Relaxed structures from a DFT study of an adlayer of (CH3)3CN on Si-terminated hexagonal MoSi2(10-11)

They can include metastable forms and reference structures, such as a clean host or a free molecule. Learned potentials proposed many of the starting structures, and made any amorphous part.

A slab (C40H90Mo30N10Si70), relaxed in rev-vdW-DF2 with the first 45 atoms held:
240
Lattice="13.8718 0 0 -5.2924 12.8226 0 0 0 25" pbc="T T F"
Si 7.802 1.327 6.018
Si 2.546 1.763 6
Si 3.97 3.891 6.018
Si -1.287 4.328 6
Si 0.137 6.456 6.018
Si 8.752 6.892 6
Si -3.696 9.02 6.018
Si 4.919 9.457 6
Si 6.343 11.585 6.018
Si 1.086 12.021 6
Si 11.927 1.24 6.596
Si 8.094 3.804 6.596
Si 4.261 6.369 6.596
Si 0.429 8.933 6.596
Si -3.404 11.498 6.596
Si 5.538 2.025 7.139
Mo 0.258 2.458 7.148
Si 1.705 4.59 7.139
Mo 10.297 5.023 7.148
Si -2.128 7.154 7.139
Mo 6.464 7.587 7.148
Si 7.911 9.719 7.139
Mo 2.631 10.152 7.148
Si 4.079 12.283 7.139
Mo -1.202 12.716 7.148
Mo 9.633 1.958 7.717
Mo 5.8 4.523 7.717
Mo 1.968 7.087 7.717
Mo -1.865 9.652 7.717
Mo 8.174 12.216 7.717
Mo 7.054 0.176 8.287
Si 1.803 0.589 8.296
Mo 3.221 2.74 8.287
Si 11.842 3.153 8.296
Mo -0.612 5.305 8.287
Si 8.009 5.718 8.296
Mo 9.427 7.869 8.287
Si 4.176 8.282 8.296
Mo 5.594 10.434 8.287
Si 0.343 10.847 8.296
Si 11.172 0.112 8.839
Si 7.34 2.676 8.839
Si 3.507 5.241 8.839
Si -0.326 7.805 8.839
Si -4.159 10.37 8.839
Si 4.717 0.915 9.358
Si -0.535 1.342 9.383
Si 0.89 3.475 9.357
Si 9.503 3.906 9.382
Si 10.923 6.04 9.356
Si 5.67 6.473 9.385
Si 7.09 8.607 9.358
Si 1.84 9.035 9.382
Si 3.262 11.169 9.356
Si -1.995 11.602 9.385
Si 8.862 0.831 9.995
Si 5.03 3.404 9.996
Si 1.199 5.96 9.995
Si -2.639 8.527 9.991
Si 7.406 11.094 9.995
Si 2.414 1.559 10.498
Si -1.411 4.116 10.478
Si 8.615 6.685 10.491
Si 4.787 9.253 10.494
Si 0.96 11.81 10.477
Mo 11.038 2.016 10.676
Mo 7.213 4.584 10.694
Mo 3.376 7.149 10.688
Mo -0.461 9.711 10.674
Mo -4.284 12.277 10.697
Mo 6.546 1.511 11.075
Mo 2.711 4.072 11.088
Mo -1.119 6.638 11.078
Mo 8.915 9.199 11.076
Mo 5.083 11.765 11.086
Mo 0.14 2.333 11.602
Mo 10.2 4.891 11.601
Mo 6.35 7.462 11.606
Mo 2.515 10.026 11.604
Mo -1.297 12.591 11.606
Si 8.726 2.703 11.738
Si 1.062 7.826 11.745
Si -2.773 10.4 11.738
Si 12.565 0.13 11.754
Si 4.899 5.267 11.758
Si 4.26 2.189 12.002
Si 0.419 4.748 12.007
Si 10.459 7.307 11.991
Si 6.638 9.878 12.001
Si 2.788 12.441 12.002
H -1.999 5.069 12.643
H 0.384 12.766 12.635
H 8.441 7.404 12.942
H 2.223 2.28 12.978
Si 12.1 2.325 12.975
Si 8.334 4.865 13.03
Si 4.45 7.477 12.996
Si 0.604 10.012 12.977
H 4.573 10.006 12.951
Si -3.165 12.568 13.032
Si 9.931 1.437 13.206
N 5.637 2.291 13.2
Si 6.143 4.008 13.214
N 1.761 4.862 13.242
Si 2.284 6.569 13.215
N -2.049 7.413 13.198
Si -1.563 9.126 13.198
N 7.997 9.985 13.217
Si 8.518 11.698 13.213
N 4.121 12.558 13.242
H 0.467 2.358 13.633
H 6.694 7.45 13.631
H 2.828 10.062 13.646
C 1.57 2.486 13.84
C 11.645 5.016 13.767
C 7.798 7.601 13.813
C 3.934 10.188 13.832
C 0.163 12.709 13.76
H -1.433 4.326 14.079
H 10.694 4.583 14.083
H 0.966 12.025 14.064
H -0.783 12.264 14.078
H 3.961 3.466 14.21
H 0.143 5.988 14.237
H 10.182 8.615 14.25
H 6.323 11.119 14.194
H 7.822 0.901 14.275
C 5.711 1.288 14.305
C -1.957 6.417 14.305
C 8.074 8.997 14.328
N 11.096 2.055 14.42
C 1.861 3.879 14.356
N 3.444 7.207 14.441
N -0.401 9.738 14.419
C 4.234 11.577 14.354
N 7.301 4.618 14.46
N -4.199 12.315 14.459
H 1.741 1.741 14.615
H 7.994 6.86 14.586
H 4.128 9.433 14.589
C 7.086 1.396 14.906
C 3.267 3.971 14.88
H 3.542 5.016 14.913
C -0.567 6.514 14.872
H -0.282 7.556 14.903
C 9.459 9.098 14.904
C 5.65 11.656 14.859
H 5.95 12.696 14.867
H 3.698 1.426 14.975
H 7.346 2.443 14.965
H 9.918 6.58 15.02
H 6.072 9.129 15.043
H -4.157 10.146 14.964
H -0.118 3.97 15.227
H 2.265 11.685 15.246
H 12.842 0.377 15.307
H 5.151 5.495 15.306
H 1.333 8.049 15.335
C 4.696 1.49 15.411
H 8.979 2.895 15.407
C 10.927 6.641 15.431
H -2.53 10.582 15.399
H -0.251 1.924 15.518
C 0.919 4.079 15.537
C 7.079 9.193 15.456
H 2.114 9.599 15.538
C 3.306 11.787 15.544
H 5.945 7.021 15.58
H 9.767 4.431 15.699
H -1.733 12.111 15.694
H 7.109 0.961 15.911
C 12.834 1.282 15.911
C 11.507 1.997 15.892
H 4.816 2.434 15.929
H 3.339 3.549 15.887
H 12.014 4.167 15.909
H -0.533 6.096 15.884
C 5.145 6.377 15.944
C 3.835 7.123 15.923
H -2.806 7.596 15.926
H 9.502 8.659 15.907
C 1.322 8.96 15.93
C -0.004 9.678 15.894
H 5.725 11.251 15.873
H 0.513 11.841 15.899
C 8.954 3.786 16.032
C 7.649 4.541 15.953
H 1.04 5.036 16.03
H 7.199 10.132 15.984
C -2.549 11.471 16.027
C -3.848 12.236 15.952
H 3.44 12.748 16.029
H 4.816 0.698 16.161
H 2.467 1.394 16.191
H 11.055 5.861 16.192
H 8.641 6.538 16.188
H 7.22 8.39 16.19
H 4.761 9.162 16.166
H 1.136 3.3 16.28
H 3.522 11.01 16.29
H 5.579 3.994 16.52
H 7.949 11.723 16.533
C 11.798 3.358 16.601
H 1.793 6.62 16.622
C 0.291 11.04 16.598
C 1.792 0.728 16.723
H 9.516 1.494 16.739
C 7.985 5.858 16.726
C 4.166 8.434 16.71
H -2.014 9.157 16.688
H 10.681 0.155 16.799
C 6.605 3.817 16.841
H 2.965 5.303 16.834
C 2.835 6.385 16.846
H -0.833 7.84 16.814
C -0.961 8.922 16.848
C 8.976 11.524 16.843
C 10.57 1.237 16.858
H 6.775 2.739 16.895
H 9.127 10.444 16.889
H 13.062 1.029 16.952
H 5.357 6.083 16.977
H 1.542 8.718 16.975
H 0.939 1.303 17.071
H 9.135 3.509 17.077
H 7.127 6.417 17.088
H 3.303 8.942 17.132
H -2.369 11.189 17.072
H -1.188 3.224 17.238
H 1.176 10.908 17.238
H 10.992 3.683 17.259
H -0.514 11.376 17.252
H 2.339 0.405 17.624
H 8.55 5.542 17.618
H 4.789 8.117 17.562
H 10.859 1.526 17.881
H 6.691 4.203 17.868
H 3.019 6.713 17.881
H -0.713 9.235 17.875
H -4.795 11.902 17.872

A slab (C40H90Mo30N10Si70), relaxed in rev-vdW-DF2 with the first 45 atoms held:
240
Lattice="13.8718 0 0 -5.2924 12.8226 0 0 0 25" pbc="T T F"
Si 7.802 1.327 6.018
Si 2.546 1.763 6
Si 3.97 3.891 6.018
Si -1.287 4.328 6
Si 0.137 6.456 6.018
Si 8.752 6.892 6
Si -3.696 9.02 6.018
Si 4.919 9.457 6
Si 6.343 11.585 6.018
Si 1.086 12.021 6
Si 11.927 1.24 6.596
Si 8.094 3.804 6.596
Si 4.261 6.369 6.596
Si 0.429 8.933 6.596
Si -3.404 11.498 6.596
Si 5.538 2.025 7.139
Mo 0.258 2.458 7.148
Si 1.705 4.59 7.139
Mo 10.297 5.023 7.148
Si -2.128 7.154 7.139
Mo 6.464 7.587 7.148
Si 7.911 9.719 7.139
Mo 2.631 10.152 7.148
Si 4.079 12.283 7.139
Mo -1.202 12.716 7.148
Mo 9.633 1.958 7.717
Mo 5.8 4.523 7.717
Mo 1.968 7.087 7.717
Mo -1.865 9.652 7.717
Mo 8.174 12.216 7.717
Mo 7.054 0.176 8.287
Si 1.803 0.589 8.296
Mo 3.221 2.74 8.287
Si 11.842 3.153 8.296
Mo -0.612 5.305 8.287
Si 8.009 5.718 8.296
Mo 9.427 7.869 8.287
Si 4.176 8.282 8.296
Mo 5.594 10.434 8.287
Si 0.343 10.847 8.296
Si 11.172 0.112 8.839
Si 7.34 2.676 8.839
Si 3.507 5.241 8.839
Si -0.326 7.805 8.839
Si -4.159 10.37 8.839
Si 4.716 0.914 9.358
Si -0.536 1.34 9.382
Si 0.889 3.474 9.356
Si 9.503 3.907 9.383
Si 10.922 6.043 9.357
Si 5.671 6.472 9.384
Si 7.095 8.607 9.358
Si 1.84 9.034 9.382
Si 3.263 11.169 9.357
Si -1.996 11.601 9.384
Si 8.859 0.831 9.996
Si 5.03 3.403 9.995
Si 1.196 5.957 9.993
Si -2.638 8.53 9.994
Si 7.406 11.092 10
Si 2.412 1.558 10.497
Si -1.414 4.116 10.476
Si 8.616 6.688 10.497
Si 4.797 9.248 10.484
Si 0.96 11.807 10.479
Mo 11.036 2.017 10.673
Mo 7.214 4.585 10.694
Mo 3.373 7.146 10.677
Mo -0.454 9.709 10.685
Mo -4.284 12.276 10.698
Mo 6.546 1.51 11.075
Mo 2.709 4.071 11.088
Mo -1.122 6.638 11.075
Mo 8.914 9.2 11.087
Mo 5.087 11.77 11.088
Mo 0.138 2.33 11.6
Mo 10.2 4.895 11.602
Mo 6.346 7.465 11.606
Mo 2.533 10.024 11.603
Mo -1.3 12.59 11.602
Si 8.726 2.707 11.737
Si 1.061 7.825 11.733
Si -2.766 10.397 11.749
Si 12.567 0.129 11.757
Si 4.9 5.263 11.756
Si 4.258 2.187 12
Si 0.414 4.745 12.003
Si 10.461 7.313 11.997
Si 6.629 9.882 12.017
Si 2.781 12.441 12.006
H -1.995 5.067 12.639
H 0.379 12.751 12.632
H 4.203 10.22 12.667
H 2.214 2.273 12.993
Si 12.097 2.322 12.973
Si 8.334 4.874 13.03
H 8.448 7.407 12.991
Si 4.433 7.467 12.977
Si 0.655 9.973 13.014
Si -3.167 12.574 13.029
Si 9.928 1.439 13.206
N 5.636 2.284 13.197
Si 6.147 4 13.206
N 1.753 4.86 13.239
Si 2.269 6.563 13.203
N -2.037 7.414 13.194
Si -1.537 9.127 13.202
N 7.98 9.994 13.244
Si 8.517 11.702 13.221
N 4.133 12.556 13.226
H 0.457 2.379 13.635
H 6.688 7.485 13.632
C 11.655 5.015 13.764
C 7.789 7.616 13.848
C 3.965 10.162 13.789
C 0.159 12.699 13.755
C 1.558 2.492 13.851
H -1.418 4.328 14.073
H 10.707 4.577 14.084
H 4.748 9.464 14.108
H 3.005 9.738 14.087
H 0.962 12.016 14.058
H -0.785 12.251 14.072
H 3.955 3.44 14.186
H 10.181 8.63 14.231
H 6.34 11.117 14.209
H 7.82 0.923 14.276
C 5.702 1.278 14.301
H 0.151 6.009 14.255
C -1.953 6.418 14.302
C 4.244 11.561 14.334
N 11.093 2.056 14.419
C 1.864 3.885 14.356
N 3.426 7.19 14.421
C 8.073 9.011 14.361
N -0.379 9.72 14.441
N 7.3 4.617 14.454
N -4.196 12.327 14.46
H 1.715 1.749 14.63
H 7.954 6.875 14.628
C 7.071 1.394 14.912
C 3.281 3.967 14.858
H 3.575 5.008 14.872
C -0.572 6.521 14.887
H -0.298 7.566 14.93
C 9.472 9.114 14.902
C 5.653 11.653 14.86
H 5.949 12.694 14.874
H 3.687 1.413 14.964
H 7.311 2.444 14.989
H 9.914 6.587 14.982
H -4.142 10.162 14.953
H 6.086 9.1 15.212
H 2.265 11.667 15.197
H 12.853 0.394 15.303
H -0.1 4.005 15.259
H 5.178 5.514 15.287
C 4.685 1.478 15.403
H 8.95 2.867 15.413
C 10.915 6.636 15.413
H 1.323 8.013 15.432
H -2.521 10.603 15.394
H -0.255 1.95 15.524
C 0.943 4.11 15.549
H 5.952 7.061 15.508
C 7.119 9.206 15.534
C 3.302 11.777 15.509
H 2.108 9.568 15.642
H 9.754 4.394 15.696
H -1.722 12.128 15.693
H 7.094 0.945 15.912
C 12.835 1.296 15.912
C 11.502 2 15.892
H 4.801 2.42 15.925
H 3.359 3.556 15.869
H 12.017 4.165 15.907
C 7.639 4.535 15.948
H -0.545 6.096 15.896
C 5.169 6.413 15.901
C 3.842 7.128 15.893
H -2.819 7.584 15.922
H 9.541 8.679 15.905
H 4.356 9.295 15.918
C -0.013 9.67 15.927
H 5.713 11.244 15.873
H 0.517 11.827 15.899
C 8.933 3.761 16.034
H 1.081 5.079 16.018
C 1.302 8.935 16.012
H 7.237 10.158 16.035
C -2.539 11.489 16.025
C -3.838 12.255 15.953
H 3.433 12.748 15.976
H 4.806 0.686 16.151
H 2.474 1.418 16.196
H 11.026 5.847 16.166
H 8.714 6.479 16.206
H 1.165 3.344 16.304
H 7.33 8.422 16.273
H 3.509 11.019 16.275
H 5.555 3.995 16.463
C 11.786 3.362 16.6
C 4.135 8.485 16.605
C 0.292 11.04 16.612
H 7.965 11.749 16.553
C 1.8 0.749 16.724
H 9.512 1.476 16.734
C 7.997 5.845 16.72
H -2.052 9.157 16.654
H 10.691 0.151 16.802
C 6.571 3.833 16.825
H 3.001 5.286 16.792
H 1.861 6.65 16.782
C 10.569 1.233 16.858
H 6.743 2.758 16.916
H 5.403 6.152 16.938
C 2.913 6.37 16.868
H -0.868 7.851 16.853
C -1.004 8.934 16.861
H 9.143 10.464 16.891
C 8.994 11.544 16.851
H 13.064 1.042 16.952
H 7.151 6.452 17.028
H 0.944 1.321 17.069
H 9.11 3.488 17.081
H 1.497 8.711 17.067
H -2.359 11.204 17.068
H 10.974 3.695 17.247
H 5.02 8.346 17.245
H -1.208 3.227 17.25
H 3.329 8.811 17.262
H 1.179 10.915 17.251
H -0.509 11.391 17.262
H 2.345 0.425 17.626
H 8.498 5.514 17.644
H 6.616 4.25 17.843
H 10.85 1.528 17.881
H 3.235 6.639 17.887
H -0.798 9.269 17.89
H -4.764 11.918 17.881

A slab (C40H90Mo30N10Si70), relaxed in rev-vdW-DF2 with the first 45 atoms held:
240
Lattice="13.8718 0 0 -5.2924 12.8226 0 0 0 25" pbc="T T F"
Si 7.802 1.327 6.018
Si 2.546 1.763 6
Si 3.97 3.891 6.018
Si -1.287 4.328 6
Si 0.137 6.456 6.018
Si 8.752 6.892 6
Si -3.696 9.02 6.018
Si 4.919 9.457 6
Si 6.343 11.585 6.018
Si 1.086 12.021 6
Si 11.927 1.24 6.596
Si 8.094 3.804 6.596
Si 4.261 6.369 6.596
Si 0.429 8.933 6.596
Si -3.404 11.498 6.596
Si 5.538 2.025 7.139
Mo 0.258 2.458 7.148
Si 1.705 4.59 7.139
Mo 10.297 5.023 7.148
Si -2.128 7.154 7.139
Mo 6.464 7.587 7.148
Si 7.911 9.719 7.139
Mo 2.631 10.152 7.148
Si 4.079 12.283 7.139
Mo -1.202 12.716 7.148
Mo 9.633 1.958 7.717
Mo 5.8 4.523 7.717
Mo 1.968 7.087 7.717
Mo -1.865 9.652 7.717
Mo 8.174 12.216 7.717
Mo 7.054 0.176 8.287
Si 1.803 0.589 8.296
Mo 3.221 2.74 8.287
Si 11.842 3.153 8.296
Mo -0.612 5.305 8.287
Si 8.009 5.718 8.296
Mo 9.427 7.869 8.287
Si 4.176 8.282 8.296
Mo 5.594 10.434 8.287
Si 0.343 10.847 8.296
Si 11.172 0.112 8.839
Si 7.34 2.676 8.839
Si 3.507 5.241 8.839
Si -0.326 7.805 8.839
Si -4.159 10.37 8.839
Si -2.028 11.587 9.343
Si 4.692 0.874 9.385
Si 13.305 1.343 9.358
Si 0.884 3.471 9.377
Si 9.504 3.899 9.391
Si 10.926 6.033 9.372
Si 5.652 6.465 9.379
Si 7.073 8.604 9.358
Si 1.82 9.027 9.374
Si 3.228 11.15 9.383
Si 8.845 0.8 10.008
Si -2.646 8.542 10.017
Si 7.379 11.077 9.992
Si 5.008 3.352 10.056
Si 1.184 5.943 10.098
Si 2.396 1.571 10.466
Si -1.398 4.105 10.533
Si 8.608 6.665 10.501
Si 4.757 9.261 10.513
Si 0.927 11.828 10.482
Mo -0.445 9.65 10.606
Mo -4.298 12.222 10.609
Mo 11.028 2.001 10.691
Mo 7.204 4.542 10.703
Mo 3.377 7.125 10.682
Mo 6.507 1.466 11.11
Mo 2.71 4.037 11.118
Mo -1.122 6.607 11.1
Mo 8.907 9.194 11.067
Mo 5.07 11.764 11.075
Mo 0.168 2.2 11.53
Mo -1.352 12.457 11.512
Mo 10.148 4.864 11.614
Mo 6.361 7.442 11.578
Mo 2.452 10.04 11.566
Si 8.694 2.666 11.736
Si 12.563 0.05 11.771
Si 4.896 5.251 11.764
Si 1.042 7.92 11.787
Si -2.78 10.403 11.811
Si 10.462 7.288 11.978
Si 6.635 9.869 12.012
Si 2.734 12.446 12.043
Si 4.164 2.051 12.068
Si 0.487 4.655 12.145
Si 1.853 0.485 12.793
H -2.008 4.941 12.769
Si 0.32 10.804 12.83
H 4.469 10.01 12.941
H 8.638 7.339 13.043
Si 4.495 7.502 12.992
Si 12.256 2.163 13.061
Si 8.273 4.739 13.115
N -2.036 7.383 13.143
Si -1.365 9.03 13.055
Si 8.699 11.643 13.131
Si 9.969 1.471 13.187
Si 6.051 3.914 13.235
N 8.045 9.968 13.174
N 4.115 12.608 13.212
Si 2.296 6.735 13.268
N 5.356 2.305 13.383
N 1.8 5.03 13.395
H 6.852 7.454 13.52
H 2.488 2.568 13.574
H 2.751 10.267 13.635
C 7.93 7.598 13.831
C 3.864 10.273 13.828
C 11.593 5.023 13.866
H 6.351 11.073 14.02
H -0.909 12.392 14.035
H 1.471 12.784 13.973
H 10.586 4.678 14.117
H 0.857 2.514 14.202
H 7.532 1.526 14.33
H 4.062 3.72 14.337
H -1.576 4.321 14.328
H 0.105 5.931 14.26
C -1.968 6.451 14.298
H -3.554 8.915 14.268
C 8.152 9.015 14.31
N -0.449 9.776 14.309
C 4.298 11.644 14.319
N -4.177 12.449 14.35
N 11.117 2.023 14.428
C 1.872 2.82 14.445
N 7.181 4.414 14.526
N 3.541 7.361 14.472
H 3.332 0.878 14.564
C 5.394 1.456 14.616
H 3.99 9.508 14.581
C 4.304 0.418 14.72
C 6.749 0.828 14.652
C 2.062 4.275 14.666
H 8.022 6.888 14.65
C 5.754 11.66 14.711
H 6.14 12.679 14.703
H 3.88 5.411 14.791
C -0.583 6.53 14.846
H -0.264 7.564 14.812
C 9.503 9.25 14.911
C 3.525 4.413 14.98
H 6.145 9.166 15.031
H 9.607 10.322 15.006
H 9.971 6.96 15.079
H 6.023 7.3 15.09
H 2.24 2.292 15.313
H 1.321 7.941 15.317
H 2.136 9.493 15.264
H -0.419 2.753 15.421
C 10.996 6.884 15.421
C 7.156 9.231 15.428
H -2.289 10.998 15.373
H 13.262 1.012 15.503
H 8.97 2.771 15.489
H 9.262 5.443 15.528
H 5.414 5.746 15.525
H 2.481 11.605 15.483
H 0.722 11.712 15.555
C 3.504 11.943 15.588
H 4.326 0.054 15.743
H 6.956 0.493 15.665
C 0.043 9.673 15.734
H 5.859 11.253 15.716
H 8.819 0.182 15.825
H 0.187 4.377 15.784
C 5.449 6.78 15.844
H -2.564 7.857 15.782
C 1.357 8.929 15.772
C 5.193 2.23 15.916
C 11.469 2.163 15.906
H 5.639 3.206 15.855
C 1.236 4.64 15.907
H -0.58 6.191 15.883
H 9.577 8.806 15.909
H 7.289 10.178 15.927
H 7.752 11.907 15.873
C -3.971 12.347 15.889
C 12.954 1.952 15.966
H 3.717 4.138 16.016
H 10.419 4.097 16.028
C 4.076 7.404 15.959
C 7.541 4.314 16.053
H 4.801 9.544 16.076
H 4.136 2.351 16.16
H 1.292 5.691 16.18
H 7.305 8.452 16.186
C -2.868 11.321 16.246
C 8.26 2.995 16.294
C 8.521 5.432 16.322
H 11.07 6.18 16.259
C 0.38 11.043 16.335
H 7.56 2.167 16.379
H -1.733 4.202 16.383
H 8.034 6.412 16.374
H 3.937 11.404 16.44
C 11.245 3.578 16.494
H 2.822 1.027 16.553
C 8.578 11.914 16.582
H 11.066 0.127 16.674
C 1.78 0.758 16.727
H 1.158 1.642 16.651
H 5.642 1.664 16.745
H 1.627 4.045 16.749
C 4.289 8.787 16.657
H -3.295 10.447 16.742
H 5.98 6.855 16.799
H -0.779 7.909 16.813
H 1.628 8.811 16.826
C -0.849 8.998 16.808
H -1.896 9.29 16.753
H -0.464 11.503 16.849
C 10.837 1.167 16.9
H 3.234 5.576 16.916
H 9.758 1.276 17.009
H -0.593 2.003 17.014
H 5.459 4.617 17.017
H 3.37 9.221 17.049
H 8.675 10.92 17.033
H -2.183 11.756 16.979
C 3.296 6.648 17.056
H 1.18 10.927 17.082
H 8.797 3.064 17.249
H 2.291 7.045 17.224
C 6.504 4.43 17.254
H 9.038 5.274 17.279
H 8.295 12.599 17.391
H 4.94 8.585 17.521
H 11.037 3.51 17.572
H 1.728 0.414 17.773
H 6.54 3.509 17.849
H -0.474 9.339 17.787
H 11.281 1.386 17.883
H 6.823 5.25 17.912
H 3.857 6.809 17.99

A slab (Mo30Si70), relaxed in rev-vdW-DF2 with the first 45 atoms held:
100
Lattice="13.8718 0 0 -5.2924 12.8226 0 0 0 25" pbc="T T F"
Si 7.802 1.327 6.018
Si 2.546 1.763 6
Si 3.97 3.891 6.018
Si -1.287 4.328 6
Si 0.137 6.456 6.018
Si 8.752 6.892 6
Si -3.696 9.02 6.018
Si 4.919 9.457 6
Si 6.343 11.585 6.018
Si 1.086 12.021 6
Si 11.927 1.24 6.596
Si 8.094 3.804 6.596
Si 4.261 6.369 6.596
Si 0.429 8.933 6.596
Si -3.404 11.498 6.596
Si 5.538 2.025 7.139
Mo 0.258 2.458 7.148
Si 1.705 4.59 7.139
Mo 10.297 5.023 7.148
Si -2.128 7.154 7.139
Mo 6.464 7.587 7.148
Si 7.911 9.719 7.139
Mo 2.631 10.152 7.148
Si 4.079 12.283 7.139
Mo -1.202 12.716 7.148
Mo 9.633 1.958 7.717
Mo 5.8 4.523 7.717
Mo 1.968 7.087 7.717
Mo -1.865 9.652 7.717
Mo 8.174 12.216 7.717
Mo 7.054 0.176 8.287
Si 1.803 0.589 8.296
Mo 3.221 2.74 8.287
Si 11.842 3.153 8.296
Mo -0.612 5.305 8.287
Si 8.009 5.718 8.296
Mo 9.427 7.869 8.287
Si 4.176 8.282 8.296
Mo 5.594 10.434 8.287
Si 0.343 10.847 8.296
Si 11.172 0.112 8.839
Si 7.34 2.676 8.839
Si 3.507 5.241 8.839
Si -0.326 7.805 8.839
Si -4.159 10.37 8.839
Si 4.683 0.875 9.429
Si 13.305 1.325 9.375
Si 0.85 3.439 9.429
Si 9.472 3.89 9.375
Si 10.889 6.003 9.429
Si 5.639 6.454 9.375
Si 7.056 8.568 9.429
Si 1.806 9.019 9.375
Si 3.223 11.133 9.43
Si -2.027 11.584 9.375
Si 8.795 0.777 10.089
Si 4.962 3.341 10.089
Si 1.129 5.905 10.088
Si -2.704 8.47 10.088
Si 7.335 11.035 10.089
Mo 11.008 1.957 10.477
Mo 7.175 4.522 10.478
Mo 3.342 7.087 10.478
Mo -0.491 9.651 10.477
Mo -4.324 12.216 10.477
Si 2.401 1.547 10.595
Si -1.432 4.112 10.595
Si 8.607 6.676 10.595
Si 4.774 9.24 10.595
Si 0.941 11.805 10.594
Mo 6.53 1.48 11.175
Mo 2.698 4.045 11.176
Mo -1.135 6.61 11.176
Mo 8.904 9.174 11.177
Mo 5.071 11.739 11.176
Mo 0.07 2.211 11.613
Mo 10.109 4.775 11.613
Mo 6.276 7.34 11.613
Mo 2.442 9.904 11.613
Mo -1.39 12.469 11.613
Si 12.56 0.134 11.838
Si 8.726 2.698 11.839
Si 4.894 5.261 11.839
Si 1.062 7.825 11.838
Si -2.77 10.39 11.838
Si 4.204 2.114 12.237
Si 0.372 4.678 12.237
Si 10.41 7.243 12.237
Si 6.576 9.807 12.237
Si 2.743 12.372 12.237
Si 1.66 0.383 12.832
Si 10.247 0.991 12.832
Si 11.7 2.946 12.832
Si 6.414 3.554 12.834
Si 7.867 5.51 12.832
Si 2.584 6.117 12.833
Si 4.034 8.075 12.832
Si -1.248 8.682 12.832
Si 0.201 10.64 12.832
Si 8.79 11.248 12.831
